Relaxed crystal structures

Li2CrV3O8 (C2/m), relaxed in r2SCAN+U:
{"group": "C2/m", "cell": {"a": 9.973, "b": 5.937, "c": 5.925, "beta": 126.19}, "sites": [["Li", "4i", 0.3761, 0, 0.1268], ["Cr", "2a", 0, 0, 0], ["V", "2c", 0, 0, 0.5], ["V", "4f", 0.25, 0.25, 0.5], ["O", "4i", 0.2424, 0, 0.7138], ["O", "4i", 0.2449, 0, 0.275], ["O", "8j", 0.0161, 0.2271, 0.2633]]}

MnVO3(AsO4) (P1), relaxed in r2SCAN+U:
{"group": "P1", "cell": {"a": 5.126, "b": 5.206, "c": 4.667, "alpha": 79.92, "beta": 99.37, "gamma": 83.86}, "sites": [["Mn", "1a", 0.31, 0.31, 0], ["V", "1a", 0.1421, 0.7369, 0.4152], ["As", "1a", 0.7364, 0.1589, 0.599], ["O", "1a", 0.8375, 0.8565, 0.5231], ["O", "1a", 0.373, 0.5906, 0.7251], ["O", "1a", 0.5966, 0.3646, 0.2754], ["O", "1a", 0.2535, 0.0121, 0.2658], ["O", "1a", 0.0043, 0.2987, 0.7123], ["O", "1a", 0.0948, 0.5464, 0.159], ["O", "1a", 0.5419, 0.0805, 0.8501]]}

MnVO3(AsO4) (P1), relaxed in r2SCAN:
{"group": "P1", "cell": {"a": 5.125, "b": 5.199, "c": 4.66, "alpha": 79.88, "beta": 99.36, "gamma": 83.91}, "sites": [["Mn", "1a", 0.31, 0.31, 0], ["V", "1a", 0.1421, 0.7367, 0.4152], ["As", "1a", 0.7363, 0.1584, 0.5991], ["O", "1a", 0.8374, 0.8556, 0.5231], ["O", "1a", 0.3725, 0.5901, 0.7255], ["O", "1a", 0.5964, 0.3637, 0.2747], ["O", "1a", 0.253, 0.0123, 0.2644], ["O", "1a", 0.0045, 0.2976, 0.7138], ["O", "1a", 0.096, 0.5453, 0.1595], ["O", "1a", 0.5407, 0.0807, 0.8498]]}
